Relaxed structures from a DFT study of an interstitial O2 molecule in amorphous In-Ga-Zn oxide (In:Ga:Zn = 2:3:1)

They can include metastable forms and reference structures, such as a clean host or a free molecule. Learned potentials proposed many of the starting structures, and made any amorphous part.

A periodic cell (Ga36In24O104Zn12, charge -2), relaxed in HSE06:
176
Lattice="12.9499 0 0 0 12.9499 0 0 0 12.9499" pbc="T T T"
In 11.66 3.185 0.137
O 0.315 6.852 0.099
O 7.872 6.312 0.188
O 11.902 9.63 0.188
Ga 0.391 12.861 0.322
Zn 10.033 10.391 0.421
O 0.305 1.829 0.51
O 6.377 8.799 0.523
O 5.031 0.742 0.666
Zn 9.523 5.555 0.769
O 6.766 11.375 0.943
In 6.487 5.145 1.227
O 1.549 11.598 1.209
O 10.049 2.052 1.433
O 3.071 5.511 1.395
In 3.043 0.203 1.649
O 2.64 2.451 1.564
Ga 8.295 2.517 1.609
In 12.31 8.29 1.62
O 9.504 12.115 1.603
O 5.432 3.368 1.675
O 12.557 4.202 1.72
In 1.069 5.663 1.837
O 1.845 8.46 1.816
O 12.15 12.576 1.755
O 10.395 6.83 1.891
In 3.874 7.718 2.027
Ga 7.759 12.471 1.963
Ga 6.613 9.791 2.077
O 8.223 4.274 2.219
O 10.088 9.573 2.213
Ga 10.802 0.696 2.44
O 7.369 1.19 2.488
O 5.579 6.498 2.513
In 0.733 2.459 2.602
Zn 5.466 1.375 2.722
In 3.689 3.932 2.766
O 4.917 9.552 2.766
Ga 9.477 8.046 3.005
O 7.672 8.417 3.005
O 4.427 12.52 3.021
O 0.016 6.876 3.086
In 0.561 11.654 3.133
O 1.654 0.599 3.293
O 12.819 9.586 3.283
Ga 9.599 11.038 3.277
Zn 11.381 5.89 3.448
O 7.636 11.152 3.361
O 11.954 1.852 3.467
O 1.63 4.147 3.608
Ga 1.59 8.791 3.763
Ga 4.113 10.882 3.784
Ga 6.638 7.132 3.873
O 3.068 7.699 3.977
O 10.227 12.68 3.959
O 4.396 2.23 4.11
Ga 8.447 4.247 4.103
O 2.297 10.606 4.123
O 9.224 2.475 4.365
O 8.023 6.065 4.455
O 10.549 7.524 4.487
O 4.345 4.822 4.566
O 10.235 4.857 4.571
Zn 2.86 1.213 4.759
O 10.027 10.11 4.79
In 11.161 2.96 4.983
O 7.029 3.411 5.068
In 11.851 9.141 5.165
Zn 6.953 11.575 5.182
O 12.617 11.576 5.186
O 5.741 7.711 5.338
Ga 5.214 3.421 5.42
O 5.035 11.066 5.365
Ga 1.413 4.346 5.474
In 3.812 6.608 5.519
Ga 11.073 12.592 5.58
Ga 8.079 1.955 5.703
Ga 9.449 6.529 5.69
O 0.897 8.786 5.657
O 7.146 0.422 5.793
O 12.56 4.188 5.942
O 2.231 2.816 6.068
O 1.84 6.021 6.073
O 2.242 0.164 6.238
O 11.34 1.32 6.264
O 8.647 8.148 6.305
In 1.378 11.251 6.345
Ga 9.412 9.945 6.521
O 7.604 10.379 6.635
Ga 6.848 8.381 6.673
O 10.108 11.781 6.927
O 5.27 2.328 6.986
O 5.519 4.919 7.032
Ga 1.124 7.588 7.118
Ga 4.489 10.726 7.064
O 11.151 9.396 7.199
O 8.888 2.395 7.343
O 4.538 5.92 7.348
O 12.277 6.863 7.342
Zn 6.073 0.603 7.401
Ga 1.84 1.589 7.374
O 9.64 5.848 7.354
O 2.805 10.277 7.412
Ga 12.276 5.056 7.583
O 5.531 9.319 7.7
O 2.833 7.5 8.023
In 10.924 1.839 8.217
O 6.925 7.25 8.209
O 5.307 11.957 8.197
Ga 5.178 3.602 8.301
O 0.532 11.612 8.332
O 0.264 1.659 8.436
Zn 6.88 10.676 8.442
In 11.485 11.237 8.381
O 0.891 4.717 8.533
Ga 8.703 6.894 8.549
O 0.559 8.634 8.632
O 11.355 3.855 8.692
O 2.886 1.069 8.835
Ga 11.67 8.092 8.812
Ga 7.928 2.548 8.914
In 4.906 7.706 8.907
O 7.231 0.844 9.02
O 3.522 3.738 8.995
In 2.661 5.645 8.963
O 9.689 8.346 9.152
O 10.951 0.108 9.378
O 6.606 3.738 9.419
In 2.112 9.781 9.405
Zn 0.278 3.329 9.74
O 8.267 10.932 9.715
In 1.099 0.151 9.812
Zn 4.368 12.676 9.881
O 11.509 9.808 9.972
O 9.274 2.915 10.074
O 8.61 5.843 10.1
O 4.554 6.02 10.124
O 3.977 9.123 10.114
Ga 3.223 2.39 10.195
O 11.719 6.646 10.192
O 2.652 11.717 10.269
In 10.407 4.817 10.375
Ga 7.564 12.575 10.367
Ga 9.558 9.732 10.478
In 6.617 5.602 10.597
O 4.755 1.566 10.767
O 1.428 2.129 10.825
O 1.905 6.047 10.938
O 6.465 7.767 11.01
O 5.957 12 11.049
Ga 10.578 0.012 11.186
Ga 0.114 6.07 11.332
O 12.421 4.307 11.37
O 8.719 0.437 11.483
O 1.244 9.697 11.499
Ga 12.388 10.37 11.561
O 10.405 11.214 11.637
O 12.835 12.268 11.551
O 10.91 1.682 11.839
Ga 9.097 2.295 11.805
In 4.93 9.044 11.917
O 3.302 3.447 12.005
In 3.606 5.592 12.111
O 9.075 9.029 12.115
Zn 2.424 11.26 12.195
O 5.637 4.793 12.283
O 9.915 4.2 12.434
Ga 7.649 7.974 12.421
In 5.34 2.578 12.542
O 2.325 0.421 12.625
Ga 2.005 2.264 12.673
O 7.571 2.613 12.836
O 3.664 7.641 12.834
Zn 1.752 8.307 12.773
O 4.171 10.777 12.841
Ga 5.452 12.081 12.804
